Relaxed structures from a DFT study of CH3F adsorbed on Si-terminated PtSi(011) (axes b < a < c)

They can include metastable forms and reference structures, such as a clean host or a free molecule. Learned potentials proposed many of the starting structures, and made any amorphous part.

A slab (CFH3Pt48Si48), relaxed in rev-vdW-DF2 with the first 48 atoms held:
101
Lattice="13.2958 0 0 -5.9615 11.8844 0 0 0 25" pbc="T T F"
Si 6.135 1.099 6
Si 12.101 1.52 6
Si 1.321 4.07 6
Si 7.286 4.491 6
Si -3.494 7.041 6
Si 2.472 7.462 6
Si 4.988 10.012 6
Si -2.342 10.433 6
Pt 3.877 0.831 6.859
Pt 8.06 2.352 6.859
Pt -0.938 3.802 6.859
Pt 3.245 5.323 6.859
Pt 7.544 6.773 6.859
Pt -1.569 8.294 6.859
Pt 2.729 9.744 6.859
Pt 6.912 11.265 6.859
Pt 10.164 0.376 7.21
Pt 1.167 1.826 7.21
Pt 5.35 3.347 7.21
Pt 9.648 4.797 7.21
Pt 0.535 6.318 7.21
Pt 4.834 7.768 7.21
Pt -4.279 9.289 7.21
Pt 0.019 10.739 7.21
Si 7.906 0.108 8.069
Si 10.422 2.658 8.069
Si 3.091 3.079 8.069
Si 5.607 5.629 8.069
Si -1.723 6.051 8.069
Si 0.793 8.601 8.069
Si 6.758 9.022 8.069
Si -4.021 11.572 8.069
Si 4.608 0.151 9.099
Si 7.124 2.701 9.099
Si -0.206 3.122 9.099
Si 2.31 5.672 9.099
Si 8.275 6.093 9.099
Si -2.505 8.643 9.099
Si 3.461 9.065 9.099
Si 5.977 11.615 9.099
Pt 0.567 0.984 9.958
Pt 4.866 2.433 9.958
Pt 9.049 3.955 9.958
Pt 0.051 5.405 9.958
Pt 4.234 6.926 9.958
Pt 8.533 8.376 9.958
Pt -0.58 9.897 9.958
Pt 3.719 11.347 9.958
Pt 6.953 0.473 10.267
Pt 11.174 1.97 10.266
Pt 2.138 3.444 10.266
Pt 6.361 4.942 10.266
Pt -2.676 6.417 10.267
Pt 1.547 7.912 10.265
Pt 5.806 9.386 10.265
Pt -3.268 10.885 10.265
Si 2.847 1.303 11.118
Si 8.942 1.641 11.121
Si -1.97 4.274 11.121
Si 4.129 4.611 11.121
Si 6.512 7.244 11.121
Si -0.684 7.583 11.121
Si 1.697 10.215 11.121
Si 7.794 10.556 11.118
Si -0.442 1.231 12.283
Si 5.534 1.645 12.288
Si 8.046 4.199 12.289
Si 0.72 4.617 12.289
Si 3.233 7.169 12.287
Si 9.201 7.587 12.289
Si -1.579 10.139 12.29
Si 4.388 10.56 12.289
Pt 10.532 0.986 13.048
Pt 5.72 3.955 13.048
Pt 0.909 6.926 13.047
Pt 5.214 8.372 13.05
Pt -3.907 9.897 13.038
Pt 1.543 2.43 13.051
Pt 10.026 5.4 13.051
Pt 0.4 11.343 13.051
Pt 3.579 0.429 13.197
Pt 7.835 1.905 13.201
Pt -1.239 3.402 13.2
Pt 3.022 4.874 13.2
Pt 7.245 6.373 13.2
Pt -1.793 7.843 13.2
Pt 2.433 9.341 13.199
Pt 6.689 10.818 13.202
Si 1.295 0.169 14.139
Si 3.815 2.72 14.167
Si 9.775 3.145 14.166
Si -0.997 5.693 14.165
Si 4.964 6.116 14.162
Si 7.483 8.666 14.171
Si 0.153 9.081 14.167
Si 2.667 11.633 14.163
H -2.758 9.347 16.346
H -1.893 10.924 16.256
C -2.609 10.321 16.834
F -3.841 10.998 16.866
H -2.263 10.192 17.868

A slab (CFH3Pt48Si48), relaxed in rev-vdW-DF2 with the first 48 atoms held:
101
Lattice="13.2958 0 0 -5.9615 11.8844 0 0 0 25" pbc="T T F"
Si 6.135 1.099 6
Si 12.101 1.52 6
Si 1.321 4.07 6
Si 7.286 4.491 6
Si -3.494 7.041 6
Si 2.472 7.462 6
Si 4.988 10.012 6
Si -2.342 10.433 6
Pt 3.877 0.831 6.859
Pt 8.06 2.352 6.859
Pt -0.938 3.802 6.859
Pt 3.245 5.323 6.859
Pt 7.544 6.773 6.859
Pt -1.569 8.294 6.859
Pt 2.729 9.744 6.859
Pt 6.912 11.265 6.859
Pt 10.164 0.376 7.21
Pt 1.167 1.826 7.21
Pt 5.35 3.347 7.21
Pt 9.648 4.797 7.21
Pt 0.535 6.318 7.21
Pt 4.834 7.768 7.21
Pt -4.279 9.289 7.21
Pt 0.019 10.739 7.21
Si 7.906 0.108 8.069
Si 10.422 2.658 8.069
Si 3.091 3.079 8.069
Si 5.607 5.629 8.069
Si -1.723 6.051 8.069
Si 0.793 8.601 8.069
Si 6.758 9.022 8.069
Si -4.021 11.572 8.069
Si 4.608 0.151 9.099
Si 7.124 2.701 9.099
Si -0.206 3.122 9.099
Si 2.31 5.672 9.099
Si 8.275 6.093 9.099
Si -2.505 8.643 9.099
Si 3.461 9.065 9.099
Si 5.977 11.615 9.099
Pt 0.567 0.984 9.958
Pt 4.866 2.433 9.958
Pt 9.049 3.955 9.958
Pt 0.051 5.405 9.958
Pt 4.234 6.926 9.958
Pt 8.533 8.376 9.958
Pt -0.58 9.897 9.958
Pt 3.719 11.347 9.958
Pt 6.953 0.474 10.267
Pt 11.176 1.97 10.265
Pt 2.139 3.444 10.266
Pt 6.361 4.943 10.264
Pt -2.676 6.416 10.267
Pt 1.546 7.913 10.266
Pt 5.805 9.386 10.266
Pt -3.268 10.884 10.266
Si 2.845 1.302 11.122
Si 8.945 1.641 11.12
Si -1.97 4.273 11.121
Si 4.127 4.614 11.117
Si 6.513 7.245 11.12
Si -0.686 7.583 11.121
Si 1.697 10.216 11.121
Si 7.796 10.553 11.12
Si -0.434 1.227 12.288
Si 5.534 1.644 12.288
Si 8.049 4.197 12.29
Si 0.72 4.617 12.289
Si 3.226 7.173 12.285
Si 9.2 7.587 12.288
Si -1.583 10.141 12.289
Si 4.387 10.559 12.289
Pt 10.537 0.984 13.047
Pt 1.547 2.43 13.049
Pt 5.721 3.954 13.035
Pt 0.903 6.928 13.048
Pt 5.21 8.372 13.05
Pt -3.909 9.897 13.048
Pt 10.028 5.401 13.051
Pt 0.398 11.342 13.051
Pt 3.578 0.43 13.2
Pt 7.836 1.901 13.199
Pt -1.235 3.399 13.199
Pt 3.022 4.875 13.201
Pt 7.245 6.371 13.2
Pt -1.794 7.847 13.201
Pt 2.429 9.344 13.2
Pt 6.69 10.817 13.2
Si 4.962 6.11 14.144
Si 1.297 0.173 14.162
Si 3.816 2.724 14.17
Si 9.781 3.139 14.167
Si -1 5.69 14.163
Si 7.482 8.662 14.166
Si 0.147 9.087 14.165
Si 2.67 11.635 14.165
H 7.598 4.789 16.254
H 6.823 3.171 16.399
C 6.91 4.17 16.849
F 5.642 4.776 16.839
H 7.25 4.102 17.891

A slab (CFH3Pt48Si48), relaxed in rev-vdW-DF2 with the first 48 atoms held:
101
Lattice="13.2958 0 0 -5.9615 11.8844 0 0 0 25" pbc="T T F"
Si 6.135 1.099 6
Si 12.101 1.52 6
Si 1.321 4.07 6
Si 7.286 4.491 6
Si -3.494 7.041 6
Si 2.472 7.462 6
Si 4.988 10.012 6
Si -2.342 10.433 6
Pt 3.877 0.831 6.859
Pt 8.06 2.352 6.859
Pt -0.938 3.802 6.859
Pt 3.245 5.323 6.859
Pt 7.544 6.773 6.859
Pt -1.569 8.294 6.859
Pt 2.729 9.744 6.859
Pt 6.912 11.265 6.859
Pt 10.164 0.376 7.21
Pt 1.167 1.826 7.21
Pt 5.35 3.347 7.21
Pt 9.648 4.797 7.21
Pt 0.535 6.318 7.21
Pt 4.834 7.768 7.21
Pt -4.279 9.289 7.21
Pt 0.019 10.739 7.21
Si 7.906 0.108 8.069
Si 10.422 2.658 8.069
Si 3.091 3.079 8.069
Si 5.607 5.629 8.069
Si -1.723 6.051 8.069
Si 0.793 8.601 8.069
Si 6.758 9.022 8.069
Si -4.021 11.572 8.069
Si 4.608 0.151 9.099
Si 7.124 2.701 9.099
Si -0.206 3.122 9.099
Si 2.31 5.672 9.099
Si 8.275 6.093 9.099
Si -2.505 8.643 9.099
Si 3.461 9.065 9.099
Si 5.977 11.615 9.099
Pt 0.567 0.984 9.958
Pt 4.866 2.433 9.958
Pt 9.049 3.955 9.958
Pt 0.051 5.405 9.958
Pt 4.234 6.926 9.958
Pt 8.533 8.376 9.958
Pt -0.58 9.897 9.958
Pt 3.719 11.347 9.958
Pt 6.953 0.474 10.267
Pt 11.176 1.97 10.265
Pt 2.139 3.444 10.266
Pt 6.361 4.943 10.264
Pt -2.676 6.416 10.267
Pt 1.546 7.913 10.266
Pt 5.805 9.386 10.266
Pt -3.268 10.884 10.266
Si 2.845 1.302 11.122
Si 8.945 1.641 11.12
Si -1.97 4.273 11.121
Si 4.127 4.614 11.117
Si 6.513 7.245 11.12
Si -0.686 7.583 11.121
Si 1.697 10.216 11.121
Si 7.796 10.553 11.12
Si -0.434 1.227 12.287
Si 5.534 1.643 12.288
Si 8.049 4.197 12.29
Si 0.72 4.617 12.289
Si 3.226 7.173 12.285
Si 9.2 7.586 12.288
Si -1.584 10.141 12.289
Si 4.387 10.559 12.289
Pt 10.537 0.984 13.047
Pt 1.547 2.43 13.049
Pt 5.721 3.954 13.034
Pt 0.903 6.928 13.048
Pt 5.21 8.372 13.05
Pt -3.909 9.897 13.048
Pt 10.028 5.4 13.051
Pt 0.398 11.342 13.051
Pt 3.578 0.43 13.2
Pt 7.836 1.9 13.199
Pt -1.235 3.399 13.199
Pt 3.022 4.875 13.201
Pt 7.245 6.371 13.2
Pt -1.794 7.847 13.201
Pt 2.429 9.344 13.2
Pt 6.69 10.817 13.2
Si 4.962 6.11 14.145
Si 1.297 0.173 14.162
Si 3.816 2.724 14.169
Si 9.782 3.139 14.167
Si -1 5.69 14.163
Si 7.482 8.662 14.166
Si 0.147 9.087 14.165
Si 2.67 11.635 14.165
H 7.584 4.75 16.263
H 6.801 3.132 16.378
C 6.889 4.124 16.843
F 5.624 4.735 16.835
H 7.223 4.039 17.886

A slab (CFH3Pt48Si48), relaxed in rev-vdW-DF2 with the first 48 atoms held:
101
Lattice="13.2958 0 0 -5.9615 11.8844 0 0 0 25" pbc="T T F"
Si 6.135 1.099 6
Si 12.101 1.52 6
Si 1.321 4.07 6
Si 7.286 4.491 6
Si -3.494 7.041 6
Si 2.472 7.462 6
Si 4.988 10.012 6
Si -2.342 10.433 6
Pt 3.877 0.831 6.859
Pt 8.06 2.352 6.859
Pt -0.938 3.802 6.859
Pt 3.245 5.323 6.859
Pt 7.544 6.773 6.859
Pt -1.569 8.294 6.859
Pt 2.729 9.744 6.859
Pt 6.912 11.265 6.859
Pt 10.164 0.376 7.21
Pt 1.167 1.826 7.21
Pt 5.35 3.347 7.21
Pt 9.648 4.797 7.21
Pt 0.535 6.318 7.21
Pt 4.834 7.768 7.21
Pt -4.279 9.289 7.21
Pt 0.019 10.739 7.21
Si 7.906 0.108 8.069
Si 10.422 2.658 8.069
Si 3.091 3.079 8.069
Si 5.607 5.629 8.069
Si -1.723 6.051 8.069
Si 0.793 8.601 8.069
Si 6.758 9.022 8.069
Si -4.021 11.572 8.069
Si 4.608 0.151 9.099
Si 7.124 2.701 9.099
Si -0.206 3.122 9.099
Si 2.31 5.672 9.099
Si 8.275 6.093 9.099
Si -2.505 8.643 9.099
Si 3.461 9.065 9.099
Si 5.977 11.615 9.099
Pt 0.567 0.984 9.958
Pt 4.866 2.433 9.958
Pt 9.049 3.955 9.958
Pt 0.051 5.405 9.958
Pt 4.234 6.926 9.958
Pt 8.533 8.376 9.958
Pt -0.58 9.897 9.958
Pt 3.719 11.347 9.958
Pt 6.952 0.473 10.266
Pt 11.175 1.971 10.266
Pt 2.139 3.445 10.267
Pt 6.362 4.941 10.265
Pt -2.676 6.415 10.266
Pt 1.547 7.914 10.264
Pt 5.806 9.387 10.267
Pt -3.268 10.884 10.266
Si 2.844 1.302 11.121
Si 8.943 1.64 11.12
Si -1.969 4.273 11.122
Si 4.13 4.612 11.12
Si 6.511 7.244 11.121
Si -0.687 7.585 11.117
Si 1.699 10.216 11.12
Si 7.795 10.554 11.121
Si -0.436 1.228 12.289
Si 5.534 1.646 12.289
Si 8.047 4.198 12.288
Si 0.72 4.614 12.288
Si 3.235 7.168 12.29
Si 9.202 7.588 12.289
Si -1.588 10.144 12.285
Si 4.386 10.557 12.288
Pt 10.534 0.984 13.048
Pt 5.723 3.955 13.047
Pt 10.028 5.401 13.049
Pt 0.907 6.925 13.034
Pt -3.911 9.899 13.048
Pt 0.396 11.343 13.05
Pt 1.545 2.428 13.051
Pt 5.214 8.371 13.051
Pt 3.576 0.431 13.2
Pt 7.837 1.903 13.2
Pt -1.236 3.401 13.2
Pt 3.021 4.871 13.199
Pt 7.246 6.37 13.199
Pt -1.793 7.846 13.201
Pt 2.43 9.342 13.2
Pt 6.688 10.818 13.201
Si 0.148 9.081 14.146
Si 1.294 0.173 14.165
Si 3.818 2.721 14.165
Si 9.778 3.144 14.163
Si -0.998 5.695 14.169
Si 4.967 6.11 14.167
Si 7.482 8.661 14.163
Si 2.668 11.633 14.166
H 2.756 7.685 16.271
H 1.977 6.065 16.377
C 2.059 7.056 16.845
F 0.792 7.663 16.83
H 2.386 6.968 17.89

A slab (CFH3Pt48Si48), relaxed in rev-vdW-DF2 with the first 48 atoms held:
101
Lattice="13.2958 0 0 -5.9615 11.8844 0 0 0 25" pbc="T T F"
Si 6.135 1.099 6
Si 12.101 1.52 6
Si 1.321 4.07 6
Si 7.286 4.491 6
Si -3.494 7.041 6
Si 2.472 7.462 6
Si 4.988 10.012 6
Si -2.342 10.433 6
Pt 3.877 0.831 6.859
Pt 8.06 2.352 6.859
Pt -0.938 3.802 6.859
Pt 3.245 5.323 6.859
Pt 7.544 6.773 6.859
Pt -1.569 8.294 6.859
Pt 2.729 9.744 6.859
Pt 6.912 11.265 6.859
Pt 10.164 0.376 7.21
Pt 1.167 1.826 7.21
Pt 5.35 3.347 7.21
Pt 9.648 4.797 7.21
Pt 0.535 6.318 7.21
Pt 4.834 7.768 7.21
Pt -4.279 9.289 7.21
Pt 0.019 10.739 7.21
Si 7.906 0.108 8.069
Si 10.422 2.658 8.069
Si 3.091 3.079 8.069
Si 5.607 5.629 8.069
Si -1.723 6.051 8.069
Si 0.793 8.601 8.069
Si 6.758 9.022 8.069
Si -4.021 11.572 8.069
Si 4.608 0.151 9.099
Si 7.124 2.701 9.099
Si -0.206 3.122 9.099
Si 2.31 5.672 9.099
Si 8.275 6.093 9.099
Si -2.505 8.643 9.099
Si 3.461 9.065 9.099
Si 5.977 11.615 9.099
Pt 0.567 0.984 9.958
Pt 4.866 2.433 9.958
Pt 9.049 3.955 9.958
Pt 0.051 5.405 9.958
Pt 4.234 6.926 9.958
Pt 8.533 8.376 9.958
Pt -0.58 9.897 9.958
Pt 3.719 11.347 9.958
Pt 6.953 0.473 10.265
Pt 11.175 1.972 10.265
Pt 2.139 3.445 10.267
Pt 6.36 4.941 10.266
Pt -2.677 6.415 10.266
Pt 1.546 7.913 10.266
Pt 5.806 9.388 10.267
Pt -3.267 10.883 10.265
Si 2.844 1.301 11.122
Si 8.941 1.643 11.117
Si -1.968 4.274 11.119
Si 4.128 4.612 11.121
Si 6.511 7.245 11.121
Si -0.686 7.582 11.12
Si 1.698 10.215 11.122
Si 7.797 10.554 11.121
Si -0.432 1.226 12.29
Si 5.534 1.646 12.289
Si 8.04 4.202 12.284
Si 0.719 4.616 12.288
Si 3.231 7.17 12.289
Si 9.201 7.588 12.289
Si -1.581 10.141 12.287
Si 4.387 10.558 12.289
Pt 10.536 0.983 13.036
Pt 5.717 3.957 13.048
Pt 0.905 6.926 13.048
Pt -3.906 9.898 13.047
Pt 0.399 11.343 13.049
Pt 1.547 2.43 13.051
Pt 10.024 5.401 13.05
Pt 5.212 8.371 13.05
Pt 3.579 0.428 13.199
Pt 7.836 1.904 13.201
Pt -1.236 3.4 13.199
Pt 3.02 4.876 13.201
Pt 7.243 6.373 13.2
Pt -1.792 7.845 13.2
Pt 2.431 9.344 13.2
Pt 6.688 10.814 13.2
Si 9.776 3.14 14.14
Si 1.299 0.168 14.167
Si 3.814 2.719 14.164
Si -1 5.691 14.167
Si 4.961 6.116 14.165
Si 7.485 8.664 14.165
Si 0.149 9.087 14.162
Si 2.669 11.637 14.171
H -0.863 1.878 16.21
H 11.637 0.28 16.443
C 11.75 1.296 16.846
F 10.491 1.922 16.839
H 12.113 1.268 17.882
